Relaxed structures: P42/mnm NiF2(110) on F-43m CdTe(110)

3 cells of NiF2(110) on 2 of CdTe(110), with [1-10] along [001]; the film is strained by +0.6% and −0.1% in the plane and +0.0% along its normal. The learned potential PET-MAD placed the film on the substrate, for up to three pairs of terminations. DFT then relaxed up to 6 Å on each side of the interface, with the rest of the substrate held and the rest of the film rigid, and the same atoms of each slab alone.

The interface (20 Cd, 72 F, 36 Ni and 20 Te atoms), relaxed in r2SCAN+rVV10:
148
Lattice="0 6.5269 0 -9.2304 0 0 0 0 56" pbc="T T F"
Te -4.618 5.041 7.238
Te -0.002 5.041 7.238
Cd -6.927 3.733 8.044
Cd -2.311 3.733 8.044
Cd -4.616 6.459 9.658
Cd -0.001 6.459 9.658
Te -6.926 1.579 9.786
Te -2.31 1.579 9.786
Cd -6.923 3.264 12.048
Cd -2.308 3.264 12.048
Te -4.615 4.895 12.048
Te 0 4.895 12.048
Cd -4.615 0 14.356
Cd 0 0 14.356
Te -6.923 1.632 14.356
Te -2.308 1.632 14.356
Cd -6.923 3.264 16.664
Cd -2.308 3.264 16.664
Te -4.615 4.895 16.664
Te 0 4.895 16.664
Cd -4.615 0 18.971
Cd 0 0 18.971
Te -6.923 1.632 18.971
Te -2.308 1.632 18.971
Cd -6.923 3.264 21.279
Cd -2.308 3.264 21.279
Te -4.615 4.895 21.279
Te 0 4.895 21.279
Cd -4.615 0 23.587
Cd 0 0 23.587
Te -6.923 1.632 23.587
Te -2.308 1.632 23.587
Cd -2.316 3.25 25.936
Te -4.621 4.888 25.897
Te -0.01 4.885 25.894
Cd -6.931 3.245 25.975
Cd -4.575 0.165 28.039
Cd -0.062 0.151 28.043
Te -6.938 1.677 28.323
Te -2.313 1.853 28.393
F -3.897 5.409 29.848
F -0.786 5.405 29.846
F -6.959 5.335 29.903
Ni -6.957 2.086 31.022
F -8.535 3.343 31.044
F -5.38 3.346 31.049
F -8.543 0.826 31.142
F -5.371 0.827 31.15
Ni -8.483 5.338 31.137
Ni -5.433 5.341 31.137
Ni -2.342 5.376 31.133
Ni -3.846 2.106 31.166
Ni -0.841 2.104 31.157
F -2.344 3.401 31.223
F -2.344 0.819 31.334
F -6.959 5.33 32.45
F -3.885 5.339 32.431
F -0.801 5.34 32.431
F -6.958 2.139 33.07
F -3.896 2.145 33.135
F -0.792 2.144 33.131
F -8.496 0.148 34.397
F -5.421 0.148 34.403
F -2.343 0.147 34.403
Ni -8.484 2.125 34.398
Ni -5.435 2.126 34.4
Ni -2.343 2.124 34.417
F -8.492 4.099 34.431
F -5.426 4.1 34.433
F -2.343 4.097 34.431
Ni -6.959 5.386 34.414
Ni -3.883 5.382 34.408
Ni -0.804 5.382 34.408
F -6.959 2.122 35.692
F -3.882 2.122 35.692
F -0.806 2.122 35.692
F -6.959 5.386 36.384
F -3.883 5.386 36.384
F -0.806 5.386 36.384
F -8.498 0.837 37.671
F -5.421 0.837 37.671
F -2.344 0.837 37.671
Ni -6.959 2.122 37.671
Ni -3.883 2.122 37.671
Ni -0.806 2.122 37.671
F -8.498 3.408 37.671
F -5.421 3.408 37.671
F -2.344 3.408 37.671
Ni -8.498 5.386 37.671
Ni -5.421 5.386 37.671
Ni -2.344 5.386 37.671
F -6.959 5.386 38.958
F -3.882 5.386 38.958
F -0.806 5.386 38.958
F -6.959 2.122 39.65
F -3.883 2.122 39.65
F -0.806 2.122 39.65
F -8.498 0.145 40.937
F -5.421 0.145 40.937
F -2.344 0.145 40.937
Ni -8.498 2.123 40.937
Ni -5.421 2.123 40.937
Ni -2.344 2.123 40.937
F -8.498 4.1 40.937
F -5.421 4.1 40.937
F -2.344 4.1 40.937
Ni -6.959 5.386 40.937
Ni -3.883 5.386 40.937
Ni -0.806 5.386 40.937
F -6.959 2.122 42.224
F -3.882 2.122 42.224
F -0.806 2.122 42.224
F -6.959 5.386 42.916
F -3.883 5.386 42.916
F -0.806 5.386 42.916
F -8.496 0.832 44.193
F -5.419 0.832 44.193
F -2.342 0.832 44.193
Ni -6.958 2.123 44.231
Ni -3.882 2.123 44.231
Ni -0.805 2.123 44.231
F -8.496 3.416 44.199
F -5.42 3.416 44.199
F -2.343 3.416 44.199
Ni -8.498 5.388 44.155
Ni -5.421 5.388 44.155
Ni -2.344 5.388 44.155
F -6.959 5.389 45.443
F -3.882 5.389 45.443
F -0.806 5.389 45.443
F -6.96 2.123 46.197
F -3.883 2.123 46.197
F -0.806 2.123 46.197
Ni -6.961 5.386 47.348
Ni -3.884 5.386 47.348
Ni -0.807 5.386 47.348
F -8.499 0.085 47.553
F -5.422 0.085 47.553
F -2.345 0.085 47.553
Ni -8.499 2.121 47.598
Ni -5.423 2.121 47.598
Ni -2.346 2.121 47.598
F -8.499 4.158 47.553
F -5.422 4.158 47.553
F -2.345 4.158 47.553
F -6.962 2.127 48.732
F -3.885 2.127 48.732
F -0.808 2.127 48.732

The strained slab of P42/mnm NiF2(110) alone (72 F and 36 Ni atoms), relaxed in r2SCAN+rVV10:
108
Lattice="0 6.5269 0 -9.2304 0 0 0 0 32" pbc="T T F"
F -6.958 5.385 6.572
F -3.882 5.383 6.572
F -0.805 5.386 6.572
Ni -8.497 5.383 7.747
Ni -5.42 5.383 7.747
Ni -2.343 5.383 7.747
F -8.498 0.889 7.761
F -5.421 0.888 7.764
F -2.344 0.889 7.763
F -8.497 3.35 7.762
F -5.421 3.35 7.76
F -2.345 3.35 7.76
Ni -6.959 2.119 7.896
Ni -3.883 2.119 7.896
Ni -0.806 2.12 7.896
F -6.958 5.381 9.113
F -3.881 5.382 9.113
F -0.805 5.383 9.113
F -6.958 2.119 9.832
F -3.882 2.119 9.832
F -0.805 2.124 9.832
F -8.497 0.147 11.102
F -5.421 0.148 11.104
F -2.343 0.148 11.106
Ni -8.497 2.119 11.125
Ni -5.42 2.119 11.125
Ni -2.343 2.12 11.125
F -8.497 4.091 11.105
F -5.42 4.092 11.107
F -2.343 4.092 11.105
Ni -6.959 5.382 11.08
Ni -3.882 5.383 11.081
Ni -0.805 5.383 11.08
F -6.958 2.119 12.389
F -3.881 2.119 12.389
F -0.805 2.119 12.389
F -6.958 5.383 13.081
F -3.882 5.383 13.081
F -0.805 5.383 13.081
F -8.497 0.834 14.368
F -5.42 0.834 14.368
F -2.343 0.834 14.368
Ni -6.958 2.119 14.368
Ni -3.882 2.119 14.368
Ni -0.805 2.119 14.368
F -8.497 3.405 14.368
F -5.42 3.405 14.368
F -2.343 3.405 14.368
Ni -8.497 5.383 14.368
Ni -5.42 5.383 14.368
Ni -2.343 5.383 14.368
F -6.958 5.383 15.655
F -3.881 5.383 15.655
F -0.805 5.383 15.655
F -6.958 2.119 16.347
F -3.882 2.119 16.347
F -0.805 2.119 16.347
F -8.497 0.142 17.634
F -5.42 0.142 17.634
F -2.343 0.142 17.634
Ni -8.497 2.119 17.634
Ni -5.42 2.119 17.634
Ni -2.343 2.119 17.634
F -8.497 4.097 17.634
F -5.42 4.097 17.634
F -2.343 4.097 17.634
Ni -6.958 5.383 17.634
Ni -3.882 5.383 17.634
Ni -0.805 5.383 17.634
F -6.958 2.119 18.92
F -3.881 2.119 18.92
F -0.805 2.119 18.92
F -6.958 5.383 19.613
F -3.882 5.383 19.613
F -0.805 5.383 19.613
F -8.495 0.829 20.89
F -5.418 0.829 20.89
F -2.341 0.829 20.89
Ni -6.957 2.12 20.927
Ni -3.881 2.12 20.927
Ni -0.804 2.12 20.927
F -8.495 3.413 20.896
F -5.418 3.413 20.896
F -2.342 3.413 20.896
Ni -8.497 5.385 20.852
Ni -5.42 5.385 20.852
Ni -2.343 5.385 20.852
F -6.958 5.386 22.139
F -3.881 5.386 22.139
F -0.805 5.386 22.139
F -6.959 2.12 22.894
F -3.882 2.12 22.894
F -0.805 2.12 22.894
Ni -6.96 5.383 24.044
Ni -3.883 5.383 24.044
Ni -0.806 5.383 24.044
F -8.498 0.082 24.249
F -5.421 0.082 24.249
F -2.344 0.082 24.249
F -8.498 4.155 24.25
F -5.421 4.155 24.25
F -2.344 4.155 24.25
Ni -8.498 2.118 24.295
Ni -5.421 2.118 24.295
Ni -2.345 2.118 24.295
F -6.961 2.124 25.428
F -3.884 2.124 25.428
F -0.807 2.124 25.428
